Relaxed structures: LiCuInAlTe4

A uniaxial stress strained LiCuInAlTe4 along [110]. Positive strain is tensile. Indices refer to the conventional cell of the ordered crystal (I-4). The atoms and the rest of the lattice relaxed, so that the only stress is the imposed one.

LiCuInAlTe4 (I-4), relaxed in r2SCAN:
{"group": "I-4", "cell": {"a": 6.197, "c": 12.513}, "sites": [["Al", "2c", 0, 0.5, 0.25], ["Cu", "2d", 0, 0.5, 0.75], ["In", "2b", 0, 0, 0.5], ["Li", "2a", 0, 0, 0], ["Te", "8g", 0.2405, 0.2455, 0.8656]]}

LiCuInAlTe4 (I-4), +1% uniaxial strain along [110], relaxed in r2SCAN:
{"group": "C2", "cell": {"a": 8.766, "b": 12.442, "c": 6.229, "beta": 134.71}, "sites": [["Al", "2b", 0, 0.7504, 0.5], ["Cu", "2b", 0, 0.2503, 0.5], ["In", "2a", 0, 0.5003, 0], ["Li", "2a", 0, 0.0006, 0], ["Te", "4c", 0.2413, 0.1341, 0.4875], ["Te", "4c", 0.2453, 0.8651, 0.0043]]}

LiCuInAlTe4 (I-4), +1% uniaxial strain along [110], relaxed in PBEsol:
{"group": "C2", "cell": {"a": 8.673, "b": 12.387, "c": 6.163, "beta": 134.71}, "sites": [["Al", "2b", 0, 0.7504, 0.5], ["Cu", "2b", 0, 0.2504, 0.5], ["In", "2a", 0, 0.5003, 0], ["Li", "2a", 0, 0.0007, 0], ["Te", "4c", 0.2372, 0.1341, 0.484], ["Te", "4c", 0.2459, 0.865, 0.0092]]}

LiCuInAlTe4 (I-4), +2% uniaxial strain along [110], relaxed in r2SCAN:
{"group": "C2", "cell": {"a": 8.768, "b": 12.371, "c": 6.26, "beta": 134.43}, "sites": [["Al", "2b", 0, 0.7508, 0.5], ["Cu", "2b", 0, 0.2505, 0.5], ["In", "2a", 0, 0.5007, 0], ["Li", "2a", 0, 0.0012, 0], ["Te", "4c", 0.2421, 0.1338, 0.489], ["Te", "4c", 0.2451, 0.8646, 0.0036]]}

LiCuInAlTe4 (I-4), +2% uniaxial strain along [110], relaxed in PBEsol:
{"group": "C2", "cell": {"a": 8.674, "b": 12.315, "c": 6.193, "beta": 134.42}, "sites": [["Al", "2b", 0, 0.7509, 0.5], ["Cu", "2b", 0, 0.2507, 0.5], ["In", "2a", 0, 0.5005, 0], ["Li", "2a", 0, 0.0014, 0], ["Te", "4c", 0.2381, 0.1338, 0.4856], ["Te", "4c", 0.2457, 0.8645, 0.0087]]}

LiCuInAlTe4 (I-4), +3% uniaxial strain along [110], relaxed in r2SCAN:
{"group": "C2", "cell": {"a": 8.77, "b": 12.298, "c": 6.292, "beta": 134.16}, "sites": [["Al", "2b", 0, 0.7513, 0.5], ["Cu", "2b", 0, 0.2506, 0.5], ["In", "2a", 0, 0.501, 0], ["Li", "2a", 0, 0.0019, 0], ["Te", "4c", 0.243, 0.1335, 0.4904], ["Te", "4c", 0.2449, 0.8641, 0.0029]]}

LiCuInAlTe4 (I-4), +3% uniaxial strain along [110], relaxed in PBEsol:
{"group": "C2", "cell": {"a": 8.675, "b": 12.241, "c": 6.223, "beta": 134.14}, "sites": [["Al", "2b", 0, 0.7513, 0.5], ["Cu", "2b", 0, 0.251, 0.5], ["In", "2a", 0, 0.5008, 0], ["Li", "2a", 0, 0.0021, 0], ["Te", "4c", 0.239, 0.1334, 0.4872], ["Te", "4c", 0.2456, 0.864, 0.0082]]}

LiCuInAlTe4 (I-4), +3% uniaxial strain along [110], other dimensions held, relaxed in r2SCAN:
{"group": "C2", "cell": {"a": 8.765, "b": 12.513, "c": 6.291, "beta": 134.15}, "sites": [["Al", "2b", 0, 0.7512, 0.5], ["Cu", "2b", 0, 0.2506, 0.5], ["In", "2a", 0, 0.501, 0], ["Li", "2a", 0, 0.0017, 0], ["Te", "4c", 0.2438, 0.1339, 0.492], ["Te", "4c", 0.2455, 0.8639, 0.0026]]}

LiCuInAlTe4 (I-4), +3% uniaxial strain along [110], other dimensions held, relaxed in PBEsol:
{"group": "C2", "cell": {"a": 8.673, "b": 12.459, "c": 6.225, "beta": 134.15}, "sites": [["Al", "2b", 0, 0.7512, 0.5], ["Cu", "2b", 0, 0.251, 0.5], ["In", "2a", 0, 0.5008, 0], ["Li", "2a", 0, 0.0019, 0], ["Te", "4c", 0.2398, 0.1339, 0.4888], ["Te", "4c", 0.2463, 0.8636, 0.0081]]}
